Relaxed structures: Cmcm InVO4(010) on R-3m NaLuS2(0001)

2 cells of InVO4(010) on 6 of NaLuS2(0001), with [001] along [1-100]; the film is strained by +1.1% and +0.8% in the plane and −0.1% along its normal. The learned potential PET-MAD placed the film on the substrate, for up to three pairs of terminations. DFT then relaxed up to 6 Å on each side of the interface, with the rest of the substrate held and the rest of the film rigid, and the same atoms of each slab alone.

The interface (20 In, 18 Lu, 18 Na, 80 O, 36 S and 20 V atoms), relaxed in r2SCAN+rVV10:
192
Lattice="-5.7972 -3.347 0 5.7972 -10.0411 0 0 0 56" pbc="T T F"
Na 1.907 -10.055 7.084
Na -0.026 -6.708 7.084
Na -1.958 -3.361 7.084
S -0.007 -11.159 8.494
S -1.94 -7.812 8.494
S 1.935 -7.807 8.453
S -3.872 -4.465 8.494
S 0.003 -4.46 8.453
S -1.93 -1.113 8.453
Lu 1.908 -12.283 9.98
Lu -0.024 -8.936 9.98
Lu 3.878 -8.919 9.951
Lu -1.957 -5.589 9.98
Lu 1.946 -5.572 9.951
Lu 0.013 -2.224 9.951
S 1.944 -10.032 11.448
S 0.012 -6.685 11.448
S -1.921 -3.338 11.448
S 3.851 -6.701 11.454
S 1.918 -3.354 11.454
S -0.014 -0.007 11.454
Na 0 -11.157 13.229
Na -1.932 -7.81 13.229
Na 1.932 -7.81 13.229
Na -3.865 -4.463 13.229
Na 0 -4.463 13.229
Na -1.932 -1.116 13.229
S 0 -8.925 15.021
S 3.865 -8.925 15.021
S -1.932 -5.578 15.021
S 1.932 -5.578 15.021
S -3.865 -2.231 15.021
S 0 -2.231 15.021
Lu 1.932 -10.041 16.499
Lu 0 -6.694 16.499
Lu 3.865 -6.694 16.499
Lu -1.932 -3.347 16.499
Lu 1.932 -3.347 16.499
Lu 0 0 16.499
S 0 -11.157 17.977
S -1.932 -7.81 17.977
S 1.932 -7.81 17.977
S -3.865 -4.463 17.977
S 0 -4.463 17.977
S -1.932 -1.116 17.977
Na 0 -8.925 19.768
Na 3.865 -8.925 19.768
Na -1.932 -5.578 19.768
Na 1.932 -5.578 19.768
Na -3.865 -2.231 19.768
Na 0 -2.231 19.768
S -1.915 -10.033 21.533
S 1.946 -10.067 21.557
S -3.859 -6.679 21.564
S -0.014 -6.671 21.557
S -5.78 -3.352 21.565
S -1.938 -3.351 21.589
Lu 1.953 -7.8 23
Lu -0.007 -11.175 23.057
Lu -1.95 -7.809 23.056
Lu -3.874 -4.47 23.083
Lu 0.014 -4.432 23.103
Lu -1.897 -1.121 23.104
S -0.004 -8.929 24.437
S 3.863 -8.908 24.486
S 1.949 -5.591 24.485
S 0.026 -2.218 24.509
S 1.928 -12.245 24.57
S -1.908 -5.6 24.569
Na 1.89 -9.826 26.084
Na 0.176 -6.843 26.087
Na -3.09 -4.022 26.523
O 1.658 -7.982 27.552
O -4.761 -5 27.816
O -1.346 -3.03 27.754
O -1.803 -9.986 27.888
V 2.761 -7.36 28.613
V -0.166 -2.358 28.656
O 3.489 -8.76 29.576
O 1.921 -6.044 29.6
O 0.606 -3.716 29.634
O -0.95 -1.022 29.653
In -0.209 -12.413 29.917
O 0.604 -10.377 29.947
O -0.927 -7.728 29.948
In -3.094 -7.415 29.917
O -2.314 -5.361 29.944
O -3.839 -2.722 29.943
In 2.761 -10.735 29.986
In -0.155 -5.684 29.988
V -0.167 -9.056 30.912
V -3.076 -4.041 30.915
O -1.332 -9.732 31.886
O 0.996 -8.379 31.889
O -4.237 -4.716 31.892
O -1.91 -3.363 31.887
O -0.413 -12.543 32.006
O -3.305 -7.536 32.006
O 2.955 -10.583 32.058
O 0.058 -5.566 32.06
V 4.188 -9.885 32.935
V 1.29 -4.865 32.936
O 3.458 -8.577 33.851
O 2.031 -6.167 33.851
O 0.56 -3.556 33.851
O -0.868 -1.147 33.851
In -1.604 -9.883 34.036
In 1.295 -8.207 34.038
In -4.502 -4.862 34.036
In -1.604 -3.187 34.038
O 0.559 -10.25 34.226
O -0.868 -7.841 34.221
O -2.339 -5.229 34.226
O -3.767 -2.821 34.221
V 1.294 -11.557 35.177
V -1.604 -6.537 35.177
O -1.865 -10.097 36.138
O 1.558 -8 36.14
O -4.763 -5.076 36.138
O -1.341 -2.979 36.14
O 0.107 -12.182 36.152
O 2.482 -10.935 36.153
O -2.792 -7.162 36.152
O -0.416 -5.915 36.153
V 2.744 -7.372 37.113
V -0.154 -2.351 37.113
O 3.48 -8.678 38.068
O 2.009 -6.067 38.068
O 0.582 -3.657 38.068
O -0.89 -1.046 38.068
In -0.155 -12.393 38.253
In 2.744 -10.717 38.255
In -3.053 -7.373 38.253
In -0.154 -5.697 38.255
O 0.581 -10.351 38.438
O -0.89 -7.739 38.443
O -2.318 -5.331 38.438
O -3.789 -2.719 38.443
V -0.155 -9.047 39.395
V -3.054 -4.026 39.395
O -0.415 -12.607 40.355
O 3.007 -10.51 40.357
O -1.342 -9.672 40.369
O 1.033 -8.425 40.37
O -3.314 -7.587 40.355
O 0.109 -5.49 40.357
O -4.241 -4.651 40.369
O -1.866 -3.404 40.37
V 4.194 -9.882 41.33
V 1.295 -4.862 41.33
O 3.458 -8.577 42.285
O 2.031 -6.167 42.285
O 0.56 -3.556 42.285
O -0.868 -1.147 42.285
In -1.604 -9.883 42.471
In 1.295 -8.207 42.472
In -4.502 -4.862 42.471
In -1.604 -3.187 42.472
O 0.559 -10.25 42.66
O -0.868 -7.841 42.655
O -2.339 -5.229 42.66
O -3.767 -2.821 42.655
V 1.296 -11.556 43.578
V -1.602 -6.535 43.578
O 0.086 -12.244 44.479
O 2.512 -10.864 44.47
O -2.813 -7.223 44.479
O -0.386 -5.844 44.47
O -1.887 -10.047 44.625
O 1.599 -8.038 44.622
O -4.786 -5.026 44.625
O -1.299 -3.018 44.622
V 2.754 -7.372 45.607
V -0.144 -2.352 45.607
O 3.522 -8.721 46.535
O 1.968 -6.035 46.537
O 0.624 -3.701 46.535
O -0.93 -1.015 46.537
In -0.118 -12.374 46.581
In 2.716 -10.749 46.57
In -3.016 -7.353 46.581
In -0.183 -5.728 46.57
O -0.939 -7.686 46.849
O -3.838 -2.666 46.849
O 0.654 -10.418 46.877
O -2.245 -5.397 46.877
V -0.203 -9.076 47.857
V -3.102 -4.056 47.857
O -1.432 -9.79 48.624
O -4.33 -4.769 48.624
O 0.864 -8.431 48.872
O -2.035 -3.411 48.872

The strained slab of Cmcm InVO4(010) alone (20 In, 80 O and 20 V atoms), relaxed in r2SCAN+rVV10:
120
Lattice="-5.7972 -3.347 0 5.7972 -10.0411 0 0 0 34.56" pbc="T T F"
O 3.508 -6.92 6.598
O -4.798 -5.008 6.928
O -1.327 -3.014 6.874
O 1.27 -8.214 7.349
V 2.623 -7.446 7.82
V -0.172 -2.362 7.783
O 3.585 -8.726 8.775
O 2.008 -5.987 8.803
O 0.619 -3.741 8.769
O -0.964 -1.011 8.806
In -0.159 -12.459 9.041
In 2.768 -10.675 9.033
In -3.101 -7.358 9.043
In -0.091 -5.715 9.03
O 0.611 -10.423 9.096
O -0.957 -7.706 9.096
O -2.262 -5.354 9.075
O -3.804 -2.69 9.077
V -0.136 -9.043 9.99
V -3.033 -4.022 10.007
O -1.279 -9.705 10.995
O 1.018 -8.372 10.978
O -4.191 -4.695 10.99
O -1.883 -3.352 10.998
O -0.38 -12.546 11.141
O 2.982 -10.566 11.133
O -3.287 -7.509 11.142
O 0.091 -5.554 11.129
V 4.198 -9.883 12.03
V 1.299 -4.862 12.029
O 3.464 -8.577 12.951
O 2.037 -6.167 12.951
O 0.565 -3.556 12.951
O -0.862 -1.147 12.951
In -1.598 -9.883 13.136
In 1.301 -8.207 13.137
In -4.497 -4.862 13.136
In -1.598 -3.187 13.137
O 0.565 -10.25 13.326
O -0.863 -7.841 13.32
O -2.334 -5.229 13.326
O -3.762 -2.821 13.32
V 1.3 -11.557 14.277
V -1.599 -6.537 14.277
O -1.859 -10.097 15.238
O 1.563 -8 15.239
O -4.758 -5.076 15.238
O -1.335 -2.979 15.239
O 0.112 -12.182 15.251
O 2.488 -10.935 15.252
O -2.786 -7.162 15.251
O -0.411 -5.915 15.252
V 2.75 -7.372 16.212
V -0.149 -2.351 16.212
O 3.486 -8.678 17.168
O 2.014 -6.067 17.168
O 0.587 -3.657 17.168
O -0.884 -1.046 17.168
In -0.149 -12.393 17.353
In 2.75 -10.717 17.354
In -3.048 -7.373 17.353
In -0.149 -5.697 17.354
O 0.586 -10.351 17.537
O -0.885 -7.739 17.543
O -2.312 -5.331 17.537
O -3.783 -2.719 17.543
V -0.149 -9.047 18.494
V -3.048 -4.026 18.494
O -0.41 -12.607 19.455
O 3.013 -10.51 19.456
O -1.337 -9.672 19.468
O 1.038 -8.425 19.469
O -3.309 -7.587 19.455
O 0.114 -5.49 19.456
O -4.236 -4.651 19.468
O -1.86 -3.404 19.469
V 4.199 -9.882 20.43
V 1.3 -4.862 20.43
O 3.464 -8.577 21.385
O 2.037 -6.167 21.385
O 0.565 -3.556 21.385
O -0.862 -1.147 21.385
In -1.598 -9.883 21.57
In 1.301 -8.207 21.571
In -4.497 -4.862 21.57
In -1.598 -3.187 21.571
O 0.565 -10.25 21.76
O -0.863 -7.841 21.754
O -2.334 -5.229 21.76
O -3.762 -2.821 21.754
V 1.302 -11.556 22.678
V -1.597 -6.535 22.678
O 0.091 -12.244 23.578
O 2.518 -10.864 23.569
O -2.807 -7.223 23.578
O -0.381 -5.844 23.569
O -1.882 -10.047 23.724
O 1.605 -8.038 23.722
O -4.781 -5.026 23.724
O -1.294 -3.018 23.722
V 2.76 -7.372 24.706
V -0.139 -2.352 24.706
O 3.528 -8.721 25.634
O 1.974 -6.035 25.637
O 0.629 -3.701 25.634
O -0.925 -1.015 25.637
In -0.112 -12.374 25.68
In 2.721 -10.749 25.669
In -3.011 -7.353 25.68
In -0.178 -5.728 25.669
O -0.933 -7.686 25.948
O -3.832 -2.666 25.948
O 0.659 -10.418 25.976
O -2.239 -5.397 25.976
V -0.198 -9.076 26.957
V -3.096 -4.056 26.957
O -1.426 -9.79 27.724
O -4.325 -4.769 27.724
O 0.87 -8.431 27.971
O -2.029 -3.411 27.971
